Relaxed surfaces of CuNiPd4 (P-3m1)

Miller indices refer to the conventional cell with roughly a = 2.7 Å, c = 12.9 Å. A slab's termination, or an adsorbate's site, needn't be the most stable one. Unless it was free, the lattice is the bulk crystal's, which may come from another functional.

A (0001) slab (2 Cu, 2 Ni and 8 Pd atoms), relaxed in r2SCAN with the first 6 atoms held:
12
Lattice="2.7242 0 0 -1.3621 2.3592 0 0 0 37.8167" pbc="T T F"
Pd 1.362 0.786 13.658
Ni 0 0 15.698
Pd 0 1.573 17.737
Pd 1.362 0.786 20.079
Cu 0 0 22.167
Pd 0 1.573 24.255
Pd 1.362 0.786 7.15
Cu 0 0 9.227
Pd 0 1.573 11.316
Pd 1.362 0.786 26.593
Ni 0 0 28.621
Pd 0 1.573 30.646

A (01-12) slab (10 Cu, 10 Ni and 40 Pd atoms), relaxed in r2SCAN:
60
Lattice="2.7242 0 0 0 27.5454 0 0 0 23.2258" pbc="T T F"
Pd 0 4.729 7.13
Pd 0 18.501 7.13
Pd 1.362 2.255 7.165
Pd 0 9.083 7.195
Pd 1.362 11.565 7.184
Pd 1.362 16.028 7.165
Pd 0 22.855 7.195
Pd 1.362 25.338 7.184
Cu 0 0.062 7.344
Ni 1.362 6.918 7.285
Cu 0 13.834 7.344
Ni 1.362 20.691 7.285
Cu 1.362 0.832 9.428
Pd 0 3.042 9.393
Pd 1.362 5.515 9.364
Ni 0 7.724 9.408
Pd 1.362 9.893 9.43
Pd 0 12.353 9.422
Cu 1.362 14.604 9.428
Pd 0 16.815 9.393
Pd 1.362 19.287 9.364
Ni 0 21.497 9.408
Pd 1.362 23.665 9.43
Pd 0 26.126 9.422
Cu 0 1.617 11.613
Pd 1.362 3.842 11.606
Pd 0 6.325 11.568
Ni 1.362 8.503 11.613
Pd 1.362 13.164 11.62
Cu 0 15.389 11.613
Pd 1.362 17.615 11.606
Pd 0 20.098 11.568
Ni 1.362 22.276 11.613
Pd 1.362 26.936 11.62
Pd 0 10.68 11.658
Pd 0 24.453 11.658
Pd 0 0.191 13.832
Cu 1.362 2.401 13.798
Pd 0 4.652 13.803
Pd 1.362 7.113 13.796
Ni 0 9.281 13.818
Pd 0 13.963 13.832
Cu 1.362 16.174 13.798
Pd 0 18.425 13.803
Pd 1.362 20.886 13.796
Ni 0 23.054 13.818
Pd 1.362 11.491 13.862
Pd 1.362 25.264 13.862
Cu 0 3.172 15.882
Ni 1.362 10.088 15.941
Cu 0 16.944 15.882
Ni 1.362 23.86 15.941
Pd 1.362 5.441 16.042
Pd 0 7.923 16.031
Pd 1.362 19.214 16.042
Pd 0 21.696 16.031
Pd 1.362 0.978 16.061
Pd 0 12.277 16.096
Pd 1.362 14.751 16.061
Pd 0 26.05 16.096
